Relaxed surfaces of Ti2CN (I41/amd)

Miller indices refer to the conventional cell with roughly a = 4.3 Å, c = 8.6 Å. A slab's termination, or an adsorbate's site, needn't be the most stable one. Unless it was free, the lattice is the bulk crystal's, which may come from another functional.

A (100) slab (8 C, 8 N and 16 Ti atoms), relaxed in RPBE:
32
Lattice="4.3075 0 0 0 8.6616 0 0 0 21.1613" pbc="T T F"
C 3.231 1.088 7.301
N 1.077 3.257 7.349
N 3.231 5.404 7.349
C 1.077 7.573 7.301
Ti 1.077 1.084 7.462
Ti 3.231 3.24 7.459
Ti 1.077 5.421 7.459
Ti 3.231 7.577 7.462
N 1.077 1.074 9.463
Ti 3.231 1.102 9.527
C 3.231 3.242 9.484
Ti 1.077 3.268 9.541
C 1.077 5.42 9.484
Ti 3.231 5.393 9.541
Ti 1.077 7.559 9.527
N 3.231 7.587 9.463
Ti 1.077 1.063 11.62
Ti 3.231 3.229 11.634
Ti 1.077 5.433 11.634
Ti 3.231 7.599 11.62
C 3.231 1.089 11.678
N 1.077 3.257 11.699
N 3.231 5.405 11.699
C 1.077 7.573 11.678
Ti 3.231 1.09 13.702
Ti 1.077 3.246 13.699
Ti 3.231 5.415 13.699
Ti 1.077 7.571 13.702
N 1.077 1.073 13.813
N 3.231 7.588 13.813
C 3.231 3.242 13.86
C 1.077 5.419 13.86

A (100) slab with H added as an adsorbate (16 C, 1 H, 16 N and 32 Ti atoms), relaxed in RPBE with the first 32 atoms held:
65
Lattice="8.615 0 0 0 8.6616 0 0 0 21.1613" pbc="T T F"
C 3.231 1.088 6.051
C 7.538 1.088 6.051
N 1.077 3.257 6.099
N 5.384 3.257 6.099
N 3.231 5.404 6.099
N 7.538 5.404 6.099
C 1.077 7.573 6.051
C 5.384 7.573 6.051
Ti 1.077 1.084 6.212
Ti 5.384 1.084 6.212
Ti 3.231 3.24 6.209
Ti 7.538 3.24 6.209
Ti 1.077 5.421 6.209
Ti 5.384 5.421 6.209
Ti 3.231 7.577 6.212
Ti 7.538 7.577 6.212
N 1.077 1.074 8.213
N 5.384 1.074 8.213
C 3.231 3.242 8.234
C 7.538 3.242 8.234
C 1.077 5.42 8.234
C 5.384 5.42 8.234
N 3.231 7.587 8.213
N 7.538 7.587 8.213
Ti 3.231 1.102 8.277
Ti 7.538 1.102 8.277
Ti 1.077 3.268 8.291
Ti 5.384 3.268 8.291
Ti 3.231 5.393 8.291
Ti 7.538 5.393 8.291
Ti 1.077 7.559 8.277
Ti 5.384 7.559 8.277
Ti 1.077 1.061 10.356
C 3.234 1.089 10.42
Ti 5.385 1.065 10.357
C 7.534 1.089 10.42
Ti 3.238 3.225 10.382
Ti 7.53 3.224 10.382
N 1.077 3.255 10.448
N 5.384 3.254 10.439
Ti 1.076 5.435 10.4
N 3.231 5.405 10.449
Ti 5.384 5.435 10.374
N 7.538 5.405 10.449
C 1.077 7.573 10.427
Ti 3.235 7.605 10.369
C 5.384 7.576 10.42
Ti 7.533 7.605 10.369
Ti 3.255 1.09 12.445
Ti 7.513 1.091 12.445
Ti 1.077 3.177 12.428
Ti 5.384 3.238 12.441
Ti 3.281 5.412 12.433
Ti 7.485 5.412 12.432
Ti 1.077 7.641 12.436
Ti 5.384 7.584 12.444
N 1.077 1.079 12.571
N 5.384 1.076 12.564
C 3.236 3.238 12.614
C 7.531 3.238 12.615
C 5.384 5.422 12.618
N 3.239 7.604 12.564
N 7.529 7.604 12.565
C 1.077 5.439 12.693
H 1.04 5.245 13.799

A (100) slab with H added as an adsorbate (16 C, 1 H, 16 N and 32 Ti atoms), relaxed in RPBE with the first 32 atoms held:
65
Lattice="8.615 0 0 0 8.6616 0 0 0 21.1613" pbc="T T F"
C 3.231 1.088 6.051
C 7.538 1.088 6.051
N 1.077 3.257 6.099
N 5.384 3.257 6.099
N 3.231 5.404 6.099
N 7.538 5.404 6.099
C 1.077 7.573 6.051
C 5.384 7.573 6.051
Ti 1.077 1.084 6.212
Ti 5.384 1.084 6.212
Ti 3.231 3.24 6.209
Ti 7.538 3.24 6.209
Ti 1.077 5.421 6.209
Ti 5.384 5.421 6.209
Ti 3.231 7.577 6.212
Ti 7.538 7.577 6.212
N 1.077 1.074 8.213
N 5.384 1.074 8.213
C 3.231 3.242 8.234
C 7.538 3.242 8.234
C 1.077 5.42 8.234
C 5.384 5.42 8.234
N 3.231 7.587 8.213
N 7.538 7.587 8.213
Ti 3.231 1.102 8.277
Ti 7.538 1.102 8.277
Ti 1.077 3.268 8.291
Ti 5.384 3.268 8.291
Ti 3.231 5.393 8.291
Ti 7.538 5.393 8.291
Ti 1.077 7.559 8.277
Ti 5.384 7.559 8.277
Ti 1.077 1.065 10.312
C 3.225 1.089 10.436
Ti 5.384 1.062 10.356
C 7.543 1.089 10.436
Ti 3.233 3.228 10.388
Ti 7.536 3.228 10.388
N 5.384 3.261 10.438
Ti 1.077 5.434 10.374
N 3.232 5.405 10.439
Ti 5.384 5.432 10.374
N 7.537 5.405 10.439
C 1.077 7.579 10.434
Ti 3.229 7.601 10.376
C 5.384 7.569 10.42
Ti 7.539 7.601 10.376
N 1.077 3.254 10.453
Ti 1.077 3.309 12.445
Ti 5.384 3.277 12.441
Ti 3.243 5.415 12.438
Ti 7.525 5.415 12.438
Ti 5.384 7.539 12.447
Ti 3.317 1.096 12.456
Ti 7.452 1.096 12.456
Ti 1.077 7.508 12.456
N 5.384 1.074 12.571
C 3.239 3.246 12.621
C 7.53 3.246 12.621
C 1.077 5.416 12.615
C 5.384 5.418 12.607
N 3.242 7.577 12.572
N 7.526 7.577 12.572
N 1.077 1.049 12.827
H 1.077 1.131 13.861
